Relaxed structures from a DFT study of these cases:
- a single Cu adatom on bare cubic TaN(100), distorted
- a 2-atom Cu cluster on bare cubic TaN(100), distorted
- a 3-atom Cu cluster on bare cubic TaN(100), distorted
- a 4-atom Cu cluster on bare cubic TaN(100), distorted
- a 5-atom Cu cluster on bare cubic TaN(100), distorted
- a 6-atom Cu cluster on bare cubic TaN(100), distorted

They can include metastable forms and reference structures, such as a clean host or a free molecule. Learned potentials proposed many of the starting structures, and made any amorphous part.

A slab (Cu4N48Ta48), relaxed in RPBE with the first 32 atoms held:
100
Lattice="12.4087 0 0 0 12.4087 0 0 0 23.4" pbc="T T F"
N 0 0 2
N 3.102 0 2
N 6.204 0 2
N 9.307 0 2
Ta 1.551 1.551 2
Ta 4.653 1.551 2
Ta 7.755 1.551 2
Ta 10.858 1.551 2
N 0 3.102 2
N 3.102 3.102 2
N 6.204 3.102 2
N 9.307 3.102 2
Ta 1.551 4.653 2
Ta 4.653 4.653 2
Ta 7.755 4.653 2
Ta 10.858 4.653 2
N 0 6.204 2
N 3.102 6.204 2
N 6.204 6.204 2
N 9.307 6.204 2
Ta 1.551 7.755 2
Ta 4.653 7.755 2
Ta 7.755 7.755 2
Ta 10.858 7.755 2
N 0 9.306 2
N 3.102 9.306 2
N 6.204 9.306 2
N 9.307 9.306 2
Ta 1.551 10.858 2
Ta 4.653 10.858 2
Ta 7.755 10.858 2
Ta 10.858 10.858 2
N 1.561 1.705 4.141
Ta 3.259 3.102 4.129
N 1.561 4.499 4.141
Ta 2.959 0.004 4.198
Ta 9.152 0.007 4.182
N 4.649 1.39 4.173
N 10.856 1.385 4.167
N 7.754 1.723 4.162
Ta 9.451 3.102 4.191
N 7.754 4.482 4.162
N 4.649 4.814 4.173
N 10.856 4.819 4.166
Ta 2.958 6.2 4.198
Ta 9.152 6.198 4.182
N 4.649 7.593 4.193
N 10.847 7.584 4.17
N 1.569 7.92 4.17
N 7.783 7.912 4.159
Ta 3.252 9.307 4.177
Ta 9.468 9.306 4.189
N 1.569 10.693 4.17
N 7.783 10.701 4.159
N 4.649 11.02 4.194
N 10.847 11.029 4.17
Ta 6.316 0.006 4.276
Ta 6.078 3.102 4.332
Ta 12.32 3.102 4.294
Ta 0.118 6.206 4.296
Ta 6.316 6.198 4.276
Ta 6.12 9.306 4.263
Ta 12.307 9.306 4.266
Ta 0.117 12.407 4.296
Ta 7.726 1.532 6.295
Ta 10.905 1.553 6.297
N 3.07 3.102 6.262
Ta 7.726 4.673 6.295
Ta 10.905 4.651 6.297
Ta 1.46 7.744 6.316
Ta 7.68 7.808 6.31
Ta 10.93 7.789 6.314
Ta 4.773 7.852 6.338
Ta 4.773 10.76 6.338
Ta 7.681 10.805 6.311
Ta 10.931 10.824 6.314
Ta 1.459 10.87 6.316
Ta 1.447 1.515 6.395
Ta 4.763 1.653 6.428
Ta 4.763 4.551 6.428
Ta 1.447 4.688 6.394
N 9.335 3.102 6.547
N 9.296 6.225 6.5
N 3.112 6.251 6.46
N 3.105 9.306 6.49
N 9.327 9.306 6.548
N 3.112 12.362 6.46
N 9.296 12.388 6.501
N 6.347 3.102 6.738
N 12.375 3.102 6.677
N 6.2 6.21 6.68
N 6.2 12.403 6.68
N 12.349 6.224 6.765
N 0.012 9.307 6.837
N 12.349 12.389 6.766
N 6.25 9.307 6.975
Cu 3.064 0.974 8.512
Cu 3.063 5.228 8.512
Cu 1.841 3.101 8.791
Cu 4.275 3.101 8.814

A slab (Cu4N48Ta48, net moment 0.1 μB), relaxed in r2SCAN+rVV10 with the first 32 atoms held:
100
Lattice="12.4087 0 0 0 12.4087 0 0 0 23.4" pbc="T T F"
N 0 0 2
N 3.102 0 2
N 6.204 0 2
N 9.307 0 2
Ta 1.551 1.551 2
Ta 4.653 1.551 2
Ta 7.755 1.551 2
Ta 10.858 1.551 2
N 0 3.102 2
N 3.102 3.102 2
N 6.204 3.102 2
N 9.307 3.102 2
Ta 1.551 4.653 2
Ta 4.653 4.653 2
Ta 7.755 4.653 2
Ta 10.858 4.653 2
N 0 6.204 2
N 3.102 6.204 2
N 6.204 6.204 2
N 9.307 6.204 2
Ta 1.551 7.755 2
Ta 4.653 7.755 2
Ta 7.755 7.755 2
Ta 10.858 7.755 2
N 0 9.306 2
N 3.102 9.306 2
N 6.204 9.306 2
N 9.307 9.306 2
Ta 1.551 10.858 2
Ta 4.653 10.858 2
Ta 7.755 10.858 2
Ta 10.858 10.858 2
Ta 2.9 0.008 4.145
Ta 9.153 0.013 4.116
N 4.62 1.369 4.116
N 1.576 1.74 4.103
N 7.749 1.734 4.135
Ta 9.447 3.111 4.122
N 1.583 4.466 4.131
N 7.751 4.496 4.148
N 4.58 4.837 4.103
Ta 2.88 6.214 4.146
Ta 9.148 6.2 4.099
N 4.589 7.582 4.124
N 10.842 7.601 4.147
N 7.761 7.921 4.148
N 1.572 7.969 4.101
Ta 3.311 9.328 4.143
Ta 9.452 9.314 4.119
N 1.579 10.676 4.125
N 4.621 11.054 4.107
Ta 0.131 -0.001 4.218
Ta 6.3 0.002 4.247
N 10.849 1.388 4.157
Ta 3.306 3.095 4.154
Ta 6.063 3.123 4.206
N 10.842 4.826 4.156
Ta 0.122 6.21 4.221
Ta 6.279 6.194 4.234
Ta 6.065 9.305 4.194
N 7.763 10.695 4.166
N 10.832 11.047 4.152
Ta 12.3 3.108 4.252
Ta 12.291 9.329 4.256
Ta 4.744 1.492 6.223
Ta 7.63 1.45 6.233
Ta 1.438 1.585 6.216
Ta 10.959 1.641 6.243
Ta 1.448 4.585 6.226
Ta 4.754 4.736 6.231
N 9.32 6.205 6.217
Ta 4.742 7.671 6.229
Ta 1.481 7.764 6.196
Ta 1.48 10.849 6.216
Ta 4.755 10.927 6.213
N 9.291 3.094 6.326
Ta 10.971 4.52 6.302
Ta 7.554 7.639 6.294
Ta 11.021 7.828 6.302
N 9.278 9.363 6.293
Ta 10.983 10.746 6.258
Ta 7.618 10.988 6.273
N 3.065 0.008 6.41
N 9.292 0.009 6.359
N 3.127 3.106 6.363
Ta 7.614 4.762 6.356
N 3.055 6.194 6.403
N 3.142 9.306 6.352
N 6.214 3.101 6.547
N 12.398 6.187 6.545
N 6.198 9.32 6.523
N 12.373 12.402 6.59
N 0.113 9.314 6.724
N 6.155 0.02 6.877
N 0.045 3.079 6.851
N 6.067 6.198 7.071
Cu 9.46 6.242 8.129
Cu 9.294 8.774 8.153
Cu 7.148 6.199 8.677
Cu 8.71 7.417 9.936

A slab (Cu4N48Ta48), relaxed in RPBE with the first 32 atoms held:
100
Lattice="12.4087 0 0 0 12.4087 0 0 0 23.4" pbc="T T F"
N 0 0 2
N 3.102 0 2
N 6.204 0 2
N 9.307 0 2
Ta 1.551 1.551 2
Ta 4.653 1.551 2
Ta 7.755 1.551 2
Ta 10.858 1.551 2
N 0 3.102 2
N 3.102 3.102 2
N 6.204 3.102 2
N 9.307 3.102 2
Ta 1.551 4.653 2
Ta 4.653 4.653 2
Ta 7.755 4.653 2
Ta 10.858 4.653 2
N 0 6.204 2
N 3.102 6.204 2
N 6.204 6.204 2
N 9.307 6.204 2
Ta 1.551 7.755 2
Ta 4.653 7.755 2
Ta 7.755 7.755 2
Ta 10.858 7.755 2
N 0 9.306 2
N 3.102 9.306 2
N 6.204 9.306 2
N 9.307 9.306 2
Ta 1.551 10.858 2
Ta 4.653 10.858 2
Ta 7.755 10.858 2
Ta 10.858 10.858 2
Ta 9.156 6.193 4.143
Ta 2.939 0.003 4.191
N 4.638 1.385 4.152
N 10.845 1.393 4.172
N 1.562 1.719 4.165
N 7.756 1.706 4.176
Ta 3.269 3.089 4.195
Ta 9.434 3.107 4.179
N 1.565 4.479 4.164
N 7.757 4.498 4.203
N 4.604 4.809 4.158
N 10.842 4.807 4.194
Ta 2.927 6.207 4.197
N 4.61 7.594 4.154
N 10.834 7.607 4.185
N 1.557 7.938 4.158
N 7.761 7.904 4.186
Ta 3.267 9.319 4.188
Ta 6.083 9.299 4.247
Ta 9.438 9.315 4.177
N 1.559 10.691 4.162
N 7.756 10.697 4.197
N 4.633 11.023 4.156
N 10.845 11.021 4.178
Ta 9.17 12.401 4.176
Ta 0.108 -0.001 4.275
Ta 6.091 3.115 4.263
Ta 12.303 3.102 4.288
Ta 0.094 6.207 4.288
Ta 6.279 6.189 4.276
Ta 12.292 9.316 4.308
Ta 6.294 12.403 4.28
Ta 4.73 1.501 6.309
Ta 7.642 1.466 6.32
Ta 1.455 1.552 6.319
Ta 10.942 1.596 6.311
Ta 1.472 4.626 6.303
Ta 4.736 4.732 6.323
N 9.315 6.211 6.325
Ta 4.724 7.677 6.311
Ta 1.491 7.759 6.293
Ta 10.946 10.805 6.336
Ta 1.474 10.879 6.311
Ta 4.729 10.933 6.305
N 9.284 3.088 6.423
Ta 10.942 4.553 6.392
Ta 7.625 4.751 6.439
Ta 7.58 7.66 6.37
Ta 10.984 7.811 6.393
N 3.132 9.307 6.449
N 9.272 9.343 6.423
Ta 7.627 10.972 6.355
N 3.065 0.009 6.543
N 9.305 0.001 6.479
N 3.125 3.107 6.463
N 3.055 6.196 6.543
N 6.182 9.322 6.626
N 6.204 3.1 6.669
N 12.402 6.193 6.668
N 0.076 9.321 6.796
N 12.382 12.407 6.779
N 0.034 3.085 6.875
N 6.164 0.017 6.98
N 6.098 6.212 7.174
Cu 9.53 6.123 8.332
Cu 9.271 8.668 8.402
Cu 7.146 6.287 8.846
Cu 8.806 7.24 10.294

A slab (Cu5N48Ta48), relaxed in PBEsol with the first 32 atoms held:
101
Lattice="12.4087 0 0 0 12.4087 0 0 0 23.4" pbc="T T F"
N 0 0 2
N 3.102 0 2
N 6.204 0 2
N 9.307 0 2
Ta 1.551 1.551 2
Ta 4.653 1.551 2
Ta 7.755 1.551 2
Ta 10.858 1.551 2
N 0 3.102 2
N 3.102 3.102 2
N 6.204 3.102 2
N 9.307 3.102 2
Ta 1.551 4.653 2
Ta 4.653 4.653 2
Ta 7.755 4.653 2
Ta 10.858 4.653 2
N 0 6.204 2
N 3.102 6.204 2
N 6.204 6.204 2
N 9.307 6.204 2
Ta 1.551 7.755 2
Ta 4.653 7.755 2
Ta 7.755 7.755 2
Ta 10.858 7.755 2
N 0 9.306 2
N 3.102 9.306 2
N 6.204 9.306 2
N 9.307 9.306 2
Ta 1.551 10.858 2
Ta 4.653 10.858 2
Ta 7.755 10.858 2
Ta 10.858 10.858 2
Ta 2.955 0.002 4.128
Ta 6.357 0.004 4.133
N 4.649 1.396 4.101
N 10.847 1.377 4.111
N 1.557 1.723 4.125
N 7.771 1.724 4.098
N 1.546 4.487 4.108
N 7.767 4.483 4.113
N 4.657 4.822 4.114
N 10.844 4.819 4.115
Ta 2.963 6.203 4.149
Ta 9.156 6.207 4.141
N 4.649 7.586 4.127
N 10.846 7.6 4.112
N 1.549 7.921 4.118
N 7.766 7.932 4.11
N 1.563 10.698 4.138
N 7.763 10.688 4.094
N 4.643 11.027 4.081
N 10.848 11.041 4.113
Ta 0.129 0 4.207
Ta 9.145 0.001 4.176
Ta 3.244 3.108 4.151
Ta 6.086 3.084 4.213
Ta 9.456 3.093 4.167
Ta 12.282 3.097 4.189
Ta 0.108 6.205 4.185
Ta 6.332 6.21 4.195
Ta 3.237 9.31 4.153
Ta 6.08 9.311 4.199
Ta 9.451 9.325 4.168
Ta 12.287 9.327 4.199
Ta 1.432 1.533 6.23
Ta 10.895 1.567 6.206
Ta 4.693 4.634 6.2
Ta 1.489 4.693 6.198
Ta 7.727 4.663 6.198
Ta 10.901 4.651 6.213
Ta 1.482 7.677 6.21
Ta 7.747 7.703 6.196
Ta 4.716 7.778 6.226
Ta 10.915 7.75 6.207
Ta 10.902 10.842 6.205
N 3.052 0.052 6.295
Ta 7.666 1.517 6.311
Ta 4.671 1.69 6.308
Ta 4.794 10.751 6.263
Ta 7.707 10.842 6.302
Ta 1.437 10.92 6.299
N 6.125 12.406 6.256
N 9.334 0.005 6.399
N 3.057 3.142 6.409
N 9.31 3.101 6.445
N 3.101 6.198 6.442
N 3.058 9.211 6.386
N 9.328 9.29 6.445
N 6.245 3.16 6.536
N 9.313 6.191 6.458
N 6.287 9.226 6.5
N 12.35 0.013 6.617
N 12.401 3.128 6.593
N 6.204 6.198 6.564
N 12.374 6.189 6.63
N 0.008 9.284 6.557
Cu 3.295 9.989 8.213
Cu 3.549 12.375 8.177
Cu 7.672 12.229 8.539
Cu 5.659 1.093 8.635
Cu 5.515 11.09 8.777

A slab (Cu5N48Ta48), relaxed in PBEsol with the first 32 atoms held:
101
Lattice="12.4087 0 0 0 12.4087 0 0 0 23.4" pbc="T T F"
N 0 0 2
N 3.102 0 2
N 6.204 0 2
N 9.307 0 2
Ta 1.551 1.551 2
Ta 4.653 1.551 2
Ta 7.755 1.551 2
Ta 10.858 1.551 2
N 0 3.102 2
N 3.102 3.102 2
N 6.204 3.102 2
N 9.307 3.102 2
Ta 1.551 4.653 2
Ta 4.653 4.653 2
Ta 7.755 4.653 2
Ta 10.858 4.653 2
N 0 6.204 2
N 3.102 6.204 2
N 6.204 6.204 2
N 9.307 6.204 2
Ta 1.551 7.755 2
Ta 4.653 7.755 2
Ta 7.755 7.755 2
Ta 10.858 7.755 2
N 0 9.306 2
N 3.102 9.306 2
N 6.204 9.306 2
N 9.307 9.306 2
Ta 1.551 10.858 2
Ta 4.653 10.858 2
Ta 7.755 10.858 2
Ta 10.858 10.858 2
Ta 2.928 0.006 4.095
Ta 9.152 0.004 4.145
N 4.643 1.388 4.099
N 10.852 1.385 4.112
N 1.55 1.725 4.117
N 7.752 1.728 4.115
Ta 9.457 3.104 4.144
N 1.564 4.487 4.129
N 7.763 4.489 4.111
N 4.641 4.83 4.119
N 10.836 4.823 4.117
Ta 2.964 6.215 4.15
Ta 9.154 6.211 4.146
N 4.644 7.597 4.126
N 10.849 7.588 4.114
N 1.551 7.924 4.128
N 7.763 7.934 4.112
Ta 9.459 9.307 4.144
N 1.552 10.695 4.112
N 7.764 10.69 4.117
N 4.638 11.023 4.065
N 10.846 11.034 4.109
Ta 0.125 0.002 4.215
Ta 6.315 0.002 4.189
Ta 3.25 3.096 4.169
Ta 6.072 3.107 4.205
Ta 12.293 3.099 4.207
Ta 0.113 6.201 4.197
Ta 6.311 6.222 4.203
Ta 3.249 9.307 4.15
Ta 6.075 9.305 4.215
Ta 12.288 9.318 4.201
Ta 7.734 1.566 6.197
Ta 10.89 1.573 6.199
Ta 4.722 4.626 6.212
Ta 1.473 4.712 6.219
Ta 7.699 4.676 6.204
Ta 10.915 4.651 6.211
Ta 1.461 7.662 6.224
Ta 7.729 7.701 6.208
Ta 10.908 7.736 6.204
Ta 10.885 10.841 6.196
Ta 4.734 10.881 6.246
Ta 7.711 10.875 6.215
N 3.135 12.395 6.186
Ta 1.462 1.45 6.313
Ta 4.77 1.58 6.288
Ta 4.732 7.801 6.29
N 3.041 9.261 6.338
Ta 1.432 10.916 6.313
N 9.29 0.008 6.43
N 3.1 3.137 6.418
N 9.318 3.117 6.44
N 3.102 6.205 6.411
N 9.305 6.187 6.445
N 9.322 9.293 6.421
N 6.252 0.026 6.493
N 12.398 9.288 6.534
N 12.289 0.003 6.561
N 0.019 3.094 6.558
N 6.254 3.122 6.598
N 6.196 6.204 6.597
N 6.324 9.274 6.609
N 12.357 6.187 6.66
Cu 3.103 10.009 8.215
Cu 3.209 1.826 8.356
Cu 5.465 9.714 8.406
Cu 4.396 12.064 8.634
Cu 2.015 12.17 8.556

A slab (Cu5N48Ta48), relaxed in PBEsol with the first 32 atoms held:
101
Lattice="12.4087 0 0 0 12.4087 0 0 0 23.4" pbc="T T F"
N 0 0 2
N 3.102 0 2
N 6.204 0 2
N 9.307 0 2
Ta 1.551 1.551 2
Ta 4.653 1.551 2
Ta 7.755 1.551 2
Ta 10.858 1.551 2
N 0 3.102 2
N 3.102 3.102 2
N 6.204 3.102 2
N 9.307 3.102 2
Ta 1.551 4.653 2
Ta 4.653 4.653 2
Ta 7.755 4.653 2
Ta 10.858 4.653 2
N 0 6.204 2
N 3.102 6.204 2
N 6.204 6.204 2
N 9.307 6.204 2
Ta 1.551 7.755 2
Ta 4.653 7.755 2
Ta 7.755 7.755 2
Ta 10.858 7.755 2
N 0 9.306 2
N 3.102 9.306 2
N 6.204 9.306 2
N 9.307 9.306 2
Ta 1.551 10.858 2
Ta 4.653 10.858 2
Ta 7.755 10.858 2
Ta 10.858 10.858 2
N 4.63 1.392 4.115
N 10.859 1.396 4.112
N 1.57 1.732 4.107
N 7.765 1.711 4.066
Ta 3.27 3.111 4.144
Ta 9.473 3.111 4.096
N 1.566 4.49 4.111
N 7.761 4.492 4.097
N 4.664 4.829 4.113
N 10.862 4.822 4.112
N 4.66 7.595 4.106
N 10.851 7.589 4.131
N 1.573 7.927 4.115
N 7.764 7.93 4.12
Ta 3.269 9.306 4.145
Ta 9.445 9.311 4.144
N 1.566 10.685 4.112
N 7.771 10.703 4.138
N 4.626 11.028 4.107
N 10.856 11.025 4.129
Ta 0.12 0.014 4.203
Ta 2.951 0.003 4.157
Ta 9.164 0.007 4.165
Ta 6.083 3.1 4.173
Ta 12.287 3.104 4.206
Ta 0.122 6.2 4.207
Ta 2.966 6.209 4.151
Ta 6.339 6.21 4.214
Ta 9.17 6.194 4.181
Ta 6.091 9.328 4.184
Ta 12.295 9.302 4.19
Ta 6.308 12.407 4.192
Ta 1.531 1.515 6.196
Ta 4.724 1.486 6.224
Ta 7.672 1.543 6.237
N 9.261 3.085 6.186
Ta 1.526 4.697 6.198
Ta 4.68 4.711 6.196
Ta 1.498 7.735 6.21
Ta 4.709 7.746 6.199
Ta 7.696 7.704 6.216
Ta 10.939 7.811 6.218
Ta 10.942 10.773 6.218
Ta 1.506 10.864 6.201
Ta 4.701 10.885 6.207
Ta 10.976 1.612 6.313
Ta 10.96 4.555 6.304
Ta 7.628 4.69 6.284
Ta 7.652 10.941 6.274
N 3.14 3.103 6.378
N 6.144 3.121 6.443
N 3.124 9.306 6.401
N 9.301 9.311 6.388
N 9.351 12.364 6.392
N 0.138 3.103 6.526
N 3.086 6.226 6.478
N 9.318 6.24 6.46
N 6.208 9.31 6.541
N 0 12.394 6.549
N 3.086 12.393 6.466
N 6.167 6.23 6.634
N 12.389 6.197 6.567
N 0.06 9.296 6.615
N 6.12 12.366 6.844
Cu 9.307 0.82 8.246
Cu 9.238 5.07 8.285
Cu 6.914 0.673 8.522
Cu 10.42 2.979 8.538
Cu 8.048 2.913 8.608

A slab (Cu5N48Ta48), relaxed in PBEsol with the first 32 atoms held:
101
Lattice="12.4087 0 0 0 12.4087 0 0 0 23.4" pbc="T T F"
N 0 0 2
N 3.102 0 2
N 6.204 0 2
N 9.307 0 2
Ta 1.551 1.551 2
Ta 4.653 1.551 2
Ta 7.755 1.551 2
Ta 10.858 1.551 2
N 0 3.102 2
N 3.102 3.102 2
N 6.204 3.102 2
N 9.307 3.102 2
Ta 1.551 4.653 2
Ta 4.653 4.653 2
Ta 7.755 4.653 2
Ta 10.858 4.653 2
N 0 6.204 2
N 3.102 6.204 2
N 6.204 6.204 2
N 9.307 6.204 2
Ta 1.551 7.755 2
Ta 4.653 7.755 2
Ta 7.755 7.755 2
Ta 10.858 7.755 2
N 0 9.306 2
N 3.102 9.306 2
N 6.204 9.306 2
N 9.307 9.306 2
Ta 1.551 10.858 2
Ta 4.653 10.858 2
Ta 7.755 10.858 2
Ta 10.858 10.858 2
N 4.648 1.396 4.106
N 10.844 1.373 4.108
N 1.559 1.722 4.136
N 7.763 1.721 4.105
Ta 3.243 3.107 4.144
Ta 9.46 3.09 4.149
N 1.543 4.486 4.117
N 7.763 4.483 4.118
N 4.664 4.82 4.122
N 10.835 4.817 4.112
Ta 2.969 6.198 4.136
Ta 9.142 6.21 4.126
N 4.643 7.592 4.14
N 10.84 7.592 4.113
N 1.556 7.915 4.129
N 7.767 7.939 4.111
Ta 3.25 9.316 4.135
N 1.558 10.694 4.134
N 7.765 10.679 4.106
N 4.64 11.021 4.114
N 10.848 11.042 4.105
Ta 2.952 12.404 4.11
Ta 6.334 12.4 4.134
Ta 9.133 12.406 4.146
Ta 0.128 0.007 4.223
Ta 6.08 3.083 4.241
Ta 12.286 3.088 4.198
Ta 0.105 6.204 4.206
Ta 6.327 6.217 4.207
Ta 6.077 9.317 4.238
Ta 9.461 9.32 4.15
Ta 12.284 9.32 4.197
N 3.126 0.034 6.221
Ta 10.906 1.561 6.197
Ta 4.714 4.629 6.213
Ta 1.471 4.701 6.202
Ta 7.703 4.658 6.202
Ta 10.916 4.661 6.205
Ta 1.452 7.647 6.224
Ta 7.731 7.715 6.196
Ta 10.927 7.722 6.203
Ta 4.746 7.787 6.248
Ta 10.907 10.85 6.188
N 6.135 0.032 6.28
Ta 1.438 1.484 6.269
Ta 7.717 1.559 6.264
Ta 4.689 1.714 6.335
N 3.053 9.205 6.298
Ta 4.81 10.748 6.335
Ta 1.405 10.941 6.291
Ta 7.72 10.852 6.282
N 9.312 0.006 6.36
N 3.055 3.145 6.374
N 9.326 3.105 6.438
N 3.101 6.198 6.403
N 9.3 6.19 6.437
N 9.34 9.296 6.421
N 0.005 9.285 6.53
N 12.308 0.013 6.62
N 0.005 3.106 6.582
N 6.263 3.157 6.584
N 6.206 6.2 6.588
N 6.314 9.231 6.557
N 12.361 6.177 6.681
Cu 3.082 9.808 8.144
Cu 2.958 12.242 8.158
Cu 6.652 12.376 8.235
Cu 4.75 1.209 8.926
Cu 4.848 11.116 9.042

A slab (Cu5N48Ta48), relaxed in PBEsol with the first 32 atoms held:
101
Lattice="12.4087 0 0 0 12.4087 0 0 0 23.4" pbc="T T F"
N 0 0 2
N 3.102 0 2
N 6.204 0 2
N 9.307 0 2
Ta 1.551 1.551 2
Ta 4.653 1.551 2
Ta 7.755 1.551 2
Ta 10.858 1.551 2
N 0 3.102 2
N 3.102 3.102 2
N 6.204 3.102 2
N 9.307 3.102 2
Ta 1.551 4.653 2
Ta 4.653 4.653 2
Ta 7.755 4.653 2
Ta 10.858 4.653 2
N 0 6.204 2
N 3.102 6.204 2
N 6.204 6.204 2
N 9.307 6.204 2
Ta 1.551 7.755 2
Ta 4.653 7.755 2
Ta 7.755 7.755 2
Ta 10.858 7.755 2
N 0 9.306 2
N 3.102 9.306 2
N 6.204 9.306 2
N 9.307 9.306 2
Ta 1.551 10.858 2
Ta 4.653 10.858 2
Ta 7.755 10.858 2
Ta 10.858 10.858 2
Ta 2.927 0 4.105
Ta 9.143 0 4.147
N 4.633 1.384 4.106
N 10.846 1.375 4.111
N 1.563 1.725 4.134
N 7.764 1.725 4.113
Ta 3.26 3.103 4.141
Ta 9.466 3.1 4.14
N 1.557 4.488 4.133
N 7.768 4.48 4.112
N 4.65 4.825 4.127
N 10.849 4.82 4.113
Ta 2.959 6.204 4.141
Ta 9.154 6.204 4.134
N 4.651 7.583 4.127
N 10.849 7.589 4.112
N 1.557 7.921 4.133
N 7.768 7.928 4.112
Ta 3.26 9.305 4.141
Ta 9.466 9.308 4.14
N 1.563 10.683 4.134
N 7.764 10.683 4.113
N 4.633 11.024 4.106
N 10.846 11.033 4.111
Ta 0.122 0 4.213
Ta 6.308 -0.001 4.189
Ta 6.074 3.101 4.214
Ta 12.293 3.092 4.201
Ta 0.119 6.204 4.209
Ta 6.327 6.204 4.205
Ta 6.074 9.307 4.213
Ta 12.293 9.316 4.2
N 3.138 0 6.213
Ta 7.709 1.547 6.206
Ta 10.886 1.566 6.194
Ta 4.751 4.637 6.224
Ta 1.452 4.744 6.231
Ta 7.718 4.686 6.2
Ta 10.915 4.674 6.202
Ta 1.451 7.665 6.231
Ta 7.718 7.723 6.2
Ta 10.915 7.734 6.202
Ta 4.751 7.771 6.224
Ta 10.886 10.842 6.194
Ta 7.709 10.861 6.206
Ta 1.404 1.449 6.295
Ta 4.806 1.618 6.306
N 3.088 3.187 6.326
N 3.088 9.222 6.326
Ta 4.807 10.791 6.306
Ta 1.403 10.959 6.295
N 9.276 0 6.433
N 9.328 3.114 6.421
N 3.103 6.204 6.399
N 9.328 9.295 6.421
N 6.231 0 6.466
N 12.406 3.108 6.531
N 9.303 6.204 6.45
N 12.405 9.301 6.531
N 12.275 0 6.599
N 6.3 3.151 6.558
N 6.22 6.204 6.62
N 6.299 9.257 6.558
N 12.348 6.204 6.679
Cu 3.022 2.469 8.142
Cu 3.022 9.94 8.142
Cu 2.878 0 8.226
Cu 4.841 1.2 8.937
Cu 4.841 11.209 8.937

A slab (Cu5N48Ta48), relaxed in PBEsol with the first 32 atoms held:
101
Lattice="12.4087 0 0 0 12.4087 0 0 0 23.4" pbc="T T F"
N 0 0 2
N 3.102 0 2
N 6.204 0 2
N 9.307 0 2
Ta 1.551 1.551 2
Ta 4.653 1.551 2
Ta 7.755 1.551 2
Ta 10.858 1.551 2
N 0 3.102 2
N 3.102 3.102 2
N 6.204 3.102 2
N 9.307 3.102 2
Ta 1.551 4.653 2
Ta 4.653 4.653 2
Ta 7.755 4.653 2
Ta 10.858 4.653 2
N 0 6.204 2
N 3.102 6.204 2
N 6.204 6.204 2
N 9.307 6.204 2
Ta 1.551 7.755 2
Ta 4.653 7.755 2
Ta 7.755 7.755 2
Ta 10.858 7.755 2
N 0 9.306 2
N 3.102 9.306 2
N 6.204 9.306 2
N 9.307 9.306 2
Ta 1.551 10.858 2
Ta 4.653 10.858 2
Ta 7.755 10.858 2
Ta 10.858 10.858 2
Ta 2.933 0.003 4.106
Ta 9.135 0.001 4.147
N 4.639 1.396 4.134
N 10.849 1.378 4.106
N 1.558 1.726 4.134
N 7.772 1.733 4.109
Ta 3.253 3.103 4.138
Ta 9.472 3.103 4.149
N 1.555 4.484 4.117
N 7.776 4.492 4.116
N 4.659 4.823 4.116
N 10.836 4.828 4.12
Ta 2.971 6.209 4.141
Ta 9.149 6.221 4.142
N 4.647 7.598 4.132
N 10.85 7.593 4.113
N 1.562 7.921 4.125
N 7.758 7.945 4.105
Ta 3.249 9.309 4.116
Ta 9.459 9.32 4.149
N 7.762 10.695 4.114
N 4.639 11.046 4.08
N 10.842 11.038 4.112
Ta 6.334 0.014 4.164
Ta 6.09 3.095 4.223
Ta 12.288 3.099 4.202
Ta 0.113 6.205 4.206
Ta 6.32 6.23 4.214
Ta 6.077 9.313 4.204
Ta 12.294 9.322 4.21
N 1.562 10.695 4.152
Ta 0.124 12.404 4.222
N 3.106 0.045 6.238
Ta 1.44 1.491 6.245
Ta 7.727 1.6 6.207
Ta 10.911 1.553 6.199
Ta 4.727 4.612 6.203
Ta 7.693 4.642 6.202
Ta 1.477 4.695 6.202
Ta 10.923 4.653 6.216
Ta 1.462 7.653 6.226
Ta 7.773 7.662 6.199
Ta 10.929 7.738 6.201
Ta 4.739 10.765 6.199
Ta 10.92 10.847 6.198
Ta 4.735 1.67 6.293
Ta 4.737 7.814 6.313
N 3.039 9.254 6.274
Ta 1.434 10.921 6.311
Ta 7.684 10.871 6.285
N 9.285 0.007 6.397
N 6.217 0.058 6.412
N 3.089 3.116 6.383
N 9.34 3.112 6.445
N 3.102 6.193 6.394
N 9.317 6.17 6.448
N 9.34 9.297 6.407
N 6.339 9.225 6.501
N 0.013 9.286 6.549
N 12.329 0.009 6.634
N 0.011 3.104 6.587
N 6.198 6.202 6.573
N 6.251 3.136 6.653
N 12.37 6.18 6.666
Cu 3.266 12.167 8.137
Cu 3.316 9.608 8.177
Cu 5.801 12.158 8.292
Cu 5.833 9.653 8.373
Cu 4.428 10.946 9.746
